Relaxed structures from a DFT study of Al(N(CH3)2)2(acac) adsorbed on Al/Co-terminated CoAl(110)

They can include metastable forms and reference structures, such as a clean host or a free molecule. Learned potentials proposed many of the starting structures, and made any amorphous part.

A slab (Al57C9Co56H19N2O2), relaxed in rev-vdW-DF2 with the first 56 atoms held:
145
Lattice="13.9062 0 0 -4.6354 11.472 0 0 0 25" pbc="T T F"
Al 0 0 6
Al 6.953 0 6
Co 4.635 0.819 6
Co 11.589 0.819 6
Al 2.318 1.639 6
Al 9.271 1.639 6
Co 0 2.458 6
Co 6.953 2.458 6
Al 4.635 3.278 6
Al 11.589 3.278 6
Co 2.318 4.097 6
Co 9.271 4.097 6
Al 0 4.917 6
Al 6.953 4.917 6
Co -2.318 5.736 6
Co 4.635 5.736 6
Al 2.318 6.555 6
Al 9.271 6.555 6
Co 0 7.375 6
Co 6.953 7.375 6
Al -2.318 8.194 6
Al 4.635 8.194 6
Co 2.318 9.014 6
Co 9.271 9.014 6
Al 0 9.833 6
Al 6.953 9.833 6
Co -2.318 10.653 6
Co 4.635 10.653 6
Al 3.477 0 8.007
Al 10.43 0 8.007
Co 1.159 0.819 8.007
Co 8.112 0.819 8.007
Al 5.794 1.639 8.007
Al 12.747 1.639 8.007
Co 3.477 2.458 8.007
Co 10.43 2.458 8.007
Al 1.159 3.278 8.007
Al 8.112 3.278 8.007
Co -1.159 4.097 8.007
Co 5.794 4.097 8.007
Al 3.477 4.917 8.007
Al 10.43 4.917 8.007
Co 1.159 5.736 8.007
Co 8.112 5.736 8.007
Al -1.159 6.555 8.007
Al 5.794 6.555 8.007
Co 3.477 7.375 8.007
Co 10.43 7.375 8.007
Al 1.159 8.194 8.007
Al 8.112 8.194 8.007
Co -1.159 9.014 8.007
Co 5.794 9.014 8.007
Al -3.477 9.833 8.007
Al 3.477 9.833 8.007
Co 1.159 10.653 8.007
Co 8.112 10.653 8.007
Al 13.895 0.008 10
Co 4.648 0.813 9.978
Co 11.586 0.826 9.997
Al 2.322 1.637 9.996
Al 9.274 1.636 10.01
Co -0.012 2.475 9.994
Co 6.963 2.457 9.989
Al 4.651 3.271 9.996
Al 11.598 3.285 10.043
Co 2.316 4.102 9.975
Co 9.276 4.088 9.985
Al 6.961 4.915 10.009
Co -2.311 5.743 10.014
Co 4.646 5.737 9.976
Al 9.255 6.546 9.983
Al 2.32 6.554 10.025
Co 6.95 7.375 9.984
Al -2.319 8.21 10.048
Al 4.635 8.199 10.002
Co 2.302 9.002 10.025
Co 9.255 9.014 9.972
Al 6.944 9.836 10.012
Co -2.314 10.646 9.983
Co 4.632 10.652 9.994
Al 2.324 11.469 10.012
Al 0.006 4.925 10.052
Co 0 7.382 10.098
Al -0.009 9.824 10.059
Co 1.151 0.807 11.918
Co 8.124 0.824 11.938
Co 3.516 2.449 11.915
Co 10.42 2.436 11.946
Co 5.82 4.086 11.927
Co 8.125 5.739 11.932
Co 3.52 7.369 11.913
Co 10.304 7.373 11.89
Co 5.776 9.008 11.933
Co 1.189 10.665 11.94
Co 8.094 10.668 11.931
Al 3.472 0.048 12.035
Al 1.229 3.209 12.046
Al 3.547 4.869 12.03
Al -3.532 9.844 12.023
Al 5.819 1.644 12.122
Al 12.753 1.652 12.125
Al 8.119 3.281 12.135
Co -1.071 4.139 12.073
Al 10.421 4.881 12.074
Co 1.291 5.647 12.076
Al 5.822 6.544 12.111
Al -1.287 6.61 12.095
Al 8.057 8.213 12.13
Co -1.212 9.099 12.144
Al 3.483 9.838 12.134
Al 5.789 11.457 12.139
Al 1.159 8.183 12.266
C -0.846 4.955 13.927
C 0.639 5.054 13.957
C 1.522 6.207 13.981
O -1.427 6.315 13.97
O 1.005 7.565 14.124
N -1.34 9.233 14.255
H 1.103 4.162 14.406
H 3.525 6.856 14.518
H -3.322 8.479 14.533
H 0.489 10.327 14.477
H -3.199 10.267 14.555
H -0.991 11.316 14.643
H 3.243 5.104 14.736
C 2.78 6.1 14.817
Al -0.608 7.614 14.913
C -2.695 9.326 14.855
C -0.542 10.329 14.867
H -1.043 3.1 15.022
C -1.442 4.124 15.05
H 11.371 4.062 14.952
H 2.524 6.274 15.878
H -1.188 4.574 16.027
H -2.631 9.328 15.961
H -0.52 10.223 15.971
N -0.579 7.375 16.69
H -2.541 6.592 16.788
H 1.357 8.178 16.948
C -1.727 6.92 17.453
C 0.508 7.812 17.546
H -1.47 6.063 18.109
H -2.132 7.717 18.112
H 0.881 6.987 18.187
H 0.199 8.633 18.227

A slab (Al57C9Co56H19N2O2), relaxed in rev-vdW-DF2 with the first 56 atoms held:
145
Lattice="13.9062 0 0 -4.6354 11.472 0 0 0 25" pbc="T T F"
Al 0 0 6
Al 6.953 0 6
Co 4.635 0.819 6
Co 11.589 0.819 6
Al 2.318 1.639 6
Al 9.271 1.639 6
Co 0 2.458 6
Co 6.953 2.458 6
Al 4.635 3.278 6
Al 11.589 3.278 6
Co 2.318 4.097 6
Co 9.271 4.097 6
Al 0 4.917 6
Al 6.953 4.917 6
Co -2.318 5.736 6
Co 4.635 5.736 6
Al 2.318 6.555 6
Al 9.271 6.555 6
Co 0 7.375 6
Co 6.953 7.375 6
Al -2.318 8.194 6
Al 4.635 8.194 6
Co 2.318 9.014 6
Co 9.271 9.014 6
Al 0 9.833 6
Al 6.953 9.833 6
Co -2.318 10.653 6
Co 4.635 10.653 6
Al 3.477 0 8.007
Al 10.43 0 8.007
Co 1.159 0.819 8.007
Co 8.112 0.819 8.007
Al 5.794 1.639 8.007
Al 12.747 1.639 8.007
Co 3.477 2.458 8.007
Co 10.43 2.458 8.007
Al 1.159 3.278 8.007
Al 8.112 3.278 8.007
Co -1.159 4.097 8.007
Co 5.794 4.097 8.007
Al 3.477 4.917 8.007
Al 10.43 4.917 8.007
Co 1.159 5.736 8.007
Co 8.112 5.736 8.007
Al -1.159 6.555 8.007
Al 5.794 6.555 8.007
Co 3.477 7.375 8.007
Co 10.43 7.375 8.007
Al 1.159 8.194 8.007
Al 8.112 8.194 8.007
Co -1.159 9.014 8.007
Co 5.794 9.014 8.007
Al -3.477 9.833 8.007
Al 3.477 9.833 8.007
Co 1.159 10.653 8.007
Co 8.112 10.653 8.007
Co 4.639 0.819 9.982
Al 2.333 1.648 9.983
Al 9.269 1.64 10.025
Co -0.009 2.45 10.016
Co 6.943 2.457 9.976
Al 4.627 3.28 10.008
Co 2.311 4.106 9.986
Co 9.274 4.093 9.973
Al -0.011 4.908 10.044
Al 6.937 4.925 9.995
Co -2.306 5.72 9.993
Co 4.625 5.737 9.989
Al 2.314 6.558 10.01
Al 9.266 6.558 9.995
Co 0.003 7.367 9.997
Co 6.94 7.382 9.977
Al -2.305 8.186 10
Al 4.629 8.197 10.01
Co 2.321 9.014 9.994
Co 9.267 9.021 9.984
Al 0.01 9.829 10.011
Co -2.301 10.653 9.97
Co 4.651 10.665 10.028
Al 2.319 11.468 10.005
Al 9.271 11.457 10.049
Co 11.59 0.814 10.103
Al 11.583 3.269 10.052
Al 6.964 9.844 10.062
Co 1.283 0.822 11.889
Co 8.075 0.829 11.92
Co 3.465 2.455 11.932
Co 5.768 4.107 11.925
Co 8.073 5.749 11.913
Co 1.168 5.756 11.945
Co 3.466 7.371 11.937
Co 10.436 7.386 11.917
Co -1.137 8.998 11.93
Co 5.762 8.995 11.939
Co 1.174 10.654 11.933
Al 8.042 3.334 12.019
Al 10.358 4.986 12.045
Al 8.113 8.149 12.034
Al -3.416 9.821 12.015
Al 5.765 1.649 12.102
Al 12.876 1.581 12.114
Co 10.298 2.546 12.073
Al 1.167 3.31 12.075
Co -1.256 4.047 12.076
Al 3.469 4.913 12.136
Al -1.165 6.54 12.124
Al 5.77 6.548 12.124
Al 1.166 8.205 12.139
Al 3.47 9.828 12.133
Al -1.105 11.454 12.127
Co 8.177 10.568 12.15
Al 5.809 11.469 12.264
C 12.406 3.224 13.932
O 12.98 1.866 13.987
C 10.057 1.954 13.966
C 10.918 3.124 13.969
O 10.601 0.613 14.109
H 8.023 1.28 14.329
N 8.34 10.439 14.311
H 10.442 4.013 14.412
H 6.558 9.277 14.528
H -3.665 9.451 14.457
H -3.596 11.244 14.497
H 8.072 8.329 14.595
C 8.754 2.005 14.734
H 8.297 3.008 14.709
C -4.176 10.366 14.824
H 0.207 4.195 14.851
C 7.599 9.286 14.889
Al 12.192 0.558 14.972
C -0.87 4.072 15.027
H -1.325 5.073 15.049
H 8.932 1.728 15.789
H -4.149 10.314 15.927
H -1.012 3.595 16.013
H 7.598 9.32 15.994
H 10.883 2.545 16.554
N 12.076 0.799 16.755
C 11.293 1.882 17.329
H 8.581 10.615 17.442
C 7.998 11.462 17.823
H 10.44 1.499 17.928
H 11.905 2.51 18.008
H 13.304 0.585 18.477
H 7.202 11.045 18.474

A slab (Al57C9Co56H19N2O2), relaxed in rev-vdW-DF2 with the first 56 atoms held:
145
Lattice="13.9062 0 0 -4.6354 11.472 0 0 0 25" pbc="T T F"
Al 0 0 6
Al 6.953 0 6
Co 4.635 0.819 6
Co 11.589 0.819 6
Al 2.318 1.639 6
Al 9.271 1.639 6
Co 0 2.458 6
Co 6.953 2.458 6
Al 4.635 3.278 6
Al 11.589 3.278 6
Co 2.318 4.097 6
Co 9.271 4.097 6
Al 0 4.917 6
Al 6.953 4.917 6
Co -2.318 5.736 6
Co 4.635 5.736 6
Al 2.318 6.555 6
Al 9.271 6.555 6
Co 0 7.375 6
Co 6.953 7.375 6
Al -2.318 8.194 6
Al 4.635 8.194 6
Co 2.318 9.014 6
Co 9.271 9.014 6
Al 0 9.833 6
Al 6.953 9.833 6
Co -2.318 10.653 6
Co 4.635 10.653 6
Al 3.477 0 8.007
Al 10.43 0 8.007
Co 1.159 0.819 8.007
Co 8.112 0.819 8.007
Al 5.794 1.639 8.007
Al 12.747 1.639 8.007
Co 3.477 2.458 8.007
Co 10.43 2.458 8.007
Al 1.159 3.278 8.007
Al 8.112 3.278 8.007
Co -1.159 4.097 8.007
Co 5.794 4.097 8.007
Al 3.477 4.917 8.007
Al 10.43 4.917 8.007
Co 1.159 5.736 8.007
Co 8.112 5.736 8.007
Al -1.159 6.555 8.007
Al 5.794 6.555 8.007
Co 3.477 7.375 8.007
Co 10.43 7.375 8.007
Al 1.159 8.194 8.007
Al 8.112 8.194 8.007
Co -1.159 9.014 8.007
Co 5.794 9.014 8.007
Al -3.477 9.833 8.007
Al 3.477 9.833 8.007
Co 1.159 10.653 8.007
Co 8.112 10.653 8.007
Al 6.958 0.008 10.001
Co 4.637 0.823 9.97
Co 11.578 0.821 9.983
Al 2.312 1.616 9.98
Al 9.272 1.645 10.006
Co -0.008 2.48 10.033
Co 6.949 2.482 10.004
Al 4.653 3.291 10.041
Al 11.59 3.277 10.041
Co 2.315 4.107 10.034
Co 9.273 4.101 9.996
Co -2.3 5.709 10.021
Co 4.631 5.723 10.028
Al 2.311 6.572 10.019
Al 9.271 6.552 10.008
Co -0.002 7.373 9.982
Co 6.954 7.367 9.991
Al -2.331 8.198 10.006
Al 4.641 8.203 10.007
Co 2.324 9.026 9.977
Co 9.259 9.008 9.992
Al -0.006 9.848 9.996
Al 6.948 9.83 10.013
Co -2.321 10.644 9.984
Co 4.639 10.66 9.986
Al 9.259 11.46 9.992
Al 0.025 4.929 10.054
Al 6.943 4.914 10.067
Co 1.155 0.742 11.885
Co 8.114 0.844 11.924
Co 3.493 2.404 11.903
Co 10.413 2.445 11.947
Co 3.484 7.428 11.922
Co 10.398 7.376 11.933
Co 5.79 9.024 11.94
Co -1.177 9.056 11.921
Co 8.107 10.644 11.934
Co 1.158 10.677 11.921
Co 8.142 5.766 11.956
Al 1.127 8.299 12.032
Al 5.785 1.609 12.05
Al 12.728 1.59 12.063
Al 1.254 3.157 12.086
Al 8.115 3.297 12.093
Co -1.098 4.179 12.068
Al 3.416 4.933 12.099
Al 10.438 4.919 12.129
Co 1.125 5.926 12.093
Al 5.803 6.571 12.075
Al -1.216 6.655 12.06
Al 8.098 8.211 12.149
Al -3.488 9.807 12.144
Al 3.478 9.879 12.107
Al 5.788 11.465 12.14
Al 3.479 0.007 12.15
Co 5.758 4.074 12.2
O 0.014 3.296 13.52
C -0.444 4.475 14.016
O 2.835 4.738 14.021
C 0.457 5.629 14.025
C 1.894 5.786 13.979
Al 3.789 3.162 14.139
H 3.367 7.39 14.214
N 5.585 3.893 14.292
H 6.419 1.927 14.526
H -0.032 6.492 14.497
H 5.053 5.929 14.626
C 2.456 6.99 14.71
H 1.727 7.81 14.781
H 7.541 3.255 14.892
H 11.74 3.534 14.898
C 6.485 2.935 14.967
C 5.726 5.163 15.03
H 6.763 5.538 14.96
C -1.461 4.347 15.119
H -2.023 5.283 15.245
H 4.588 0.622 15.344
H 2.872 0.142 15.366
N 3.243 2.234 15.617
H 2.752 6.685 15.732
C 3.615 0.846 15.808
H 1.132 1.907 15.783
H 6.218 2.858 16.038
H 1.69 3.579 16.097
H -0.944 4.124 16.071
H 5.478 5.015 16.1
C 1.953 2.518 16.221
H 3.69 0.6 16.885
H 1.975 2.301 17.307

A slab (Al57C9Co56H19N2O2), relaxed in rev-vdW-DF2 with the first 56 atoms held:
145
Lattice="13.9062 0 0 -4.6354 11.472 0 0 0 25" pbc="T T F"
Al 0 0 6
Al 6.953 0 6
Co 4.635 0.819 6
Co 11.589 0.819 6
Al 2.318 1.639 6
Al 9.271 1.639 6
Co 0 2.458 6
Co 6.953 2.458 6
Al 4.635 3.278 6
Al 11.589 3.278 6
Co 2.318 4.097 6
Co 9.271 4.097 6
Al 0 4.917 6
Al 6.953 4.917 6
Co -2.318 5.736 6
Co 4.635 5.736 6
Al 2.318 6.555 6
Al 9.271 6.555 6
Co 0 7.375 6
Co 6.953 7.375 6
Al -2.318 8.194 6
Al 4.635 8.194 6
Co 2.318 9.014 6
Co 9.271 9.014 6
Al 0 9.833 6
Al 6.953 9.833 6
Co -2.318 10.653 6
Co 4.635 10.653 6
Al 3.477 0 8.007
Al 10.43 0 8.007
Co 1.159 0.819 8.007
Co 8.112 0.819 8.007
Al 5.794 1.639 8.007
Al 12.747 1.639 8.007
Co 3.477 2.458 8.007
Co 10.43 2.458 8.007
Al 1.159 3.278 8.007
Al 8.112 3.278 8.007
Co -1.159 4.097 8.007
Co 5.794 4.097 8.007
Al 3.477 4.917 8.007
Al 10.43 4.917 8.007
Co 1.159 5.736 8.007
Co 8.112 5.736 8.007
Al -1.159 6.555 8.007
Al 5.794 6.555 8.007
Co 3.477 7.375 8.007
Co 10.43 7.375 8.007
Al 1.159 8.194 8.007
Al 8.112 8.194 8.007
Co -1.159 9.014 8.007
Co 5.794 9.014 8.007
Al -3.477 9.833 8.007
Al 3.477 9.833 8.007
Co 1.159 10.653 8.007
Co 8.112 10.653 8.007
Co 4.639 0.824 9.988
Co 11.577 0.837 10.008
Al 2.325 1.639 10.005
Al 9.278 1.631 10.041
Co 6.951 2.443 9.973
Co -0.015 2.485 10.018
Al 4.635 3.277 10.011
Co 2.319 4.103 9.983
Co 9.276 4.086 10.022
Al 0.006 4.921 10.026
Al 6.934 4.908 9.984
Co 4.631 5.732 9.989
Co 11.585 5.725 10.046
Al 2.326 6.559 9.998
Co 0.011 7.386 9.969
Co 6.948 7.37 9.982
Al -2.322 8.195 10.044
Al 4.632 8.191 10.015
Co 2.318 9.011 9.988
Co 9.287 8.996 9.999
Al 0.01 9.843 10.01
Al 6.95 9.829 10.005
Co -2.307 10.649 9.987
Co 4.634 10.649 9.989
Al -4.629 11.466 10.002
Al 2.317 11.464 10.006
Al 11.582 3.28 10.079
Al 9.274 6.567 10.054
Co 1.176 0.821 11.921
Co 8.091 0.773 11.934
Co 3.485 2.456 11.933
Co 5.798 4.097 11.932
Co 7.992 5.732 11.899
Co 1.212 5.756 11.92
Co 3.461 7.362 11.934
Co -1.117 9.049 11.936
Co 5.793 9.004 11.937
Co 8.113 10.627 11.922
Co 1.173 10.663 11.939
Al 12.781 1.564 12.031
Al 8.064 3.229 12.023
Al -1.096 6.614 11.977
Al 3.493 0.017 12.129
Al 5.787 1.64 12.132
Co 10.453 2.439 12.146
Al 1.208 3.273 12.063
Co -1.12 4.097 12.127
Al 3.498 4.906 12.139
Al 10.294 4.948 12.069
Al 5.744 6.563 12.143
Al 1.181 8.214 12.137
Al 8.095 8.191 12.059
Al 3.476 9.804 12.135
Al -3.475 9.865 12.07
Al 5.79 11.43 12.095
Co 10.474 7.391 12.166
C 11.428 2.62 14.013
C 10.068 3.121 13.993
C -1.242 3.443 14.033
O 9.925 4.564 13.972
O -1.362 4.833 14.024
N 10.573 7.328 14.278
H -1.427 8.296 14.435
H 11.552 1.662 14.535
H 8.533 6.753 14.598
H 0.137 1.914 14.73
H 8.838 8.514 14.696
H -2.824 9.357 14.741
H 8.052 2.844 14.758
H 0.759 3.587 14.835
H 9.104 1.416 14.907
C -0.138 2.959 14.942
Al 11.104 5.587 14.86
C 9.249 7.516 14.94
C -2.429 8.337 14.892
C 9.081 2.513 14.967
H 9.337 2.824 15.996
H -0.487 3.023 15.989
H 9.35 7.459 16.041
H -2.342 8.166 15.984
N 11.293 5.339 16.627
H -0.522 5.651 16.59
H 9.237 5.041 17.024
C -1.346 5.526 17.31
C 10.192 5.175 17.556
H -1.097 4.658 17.954
H -1.354 6.421 17.968
H 10.337 4.286 18.204
H 10.078 6.049 18.233
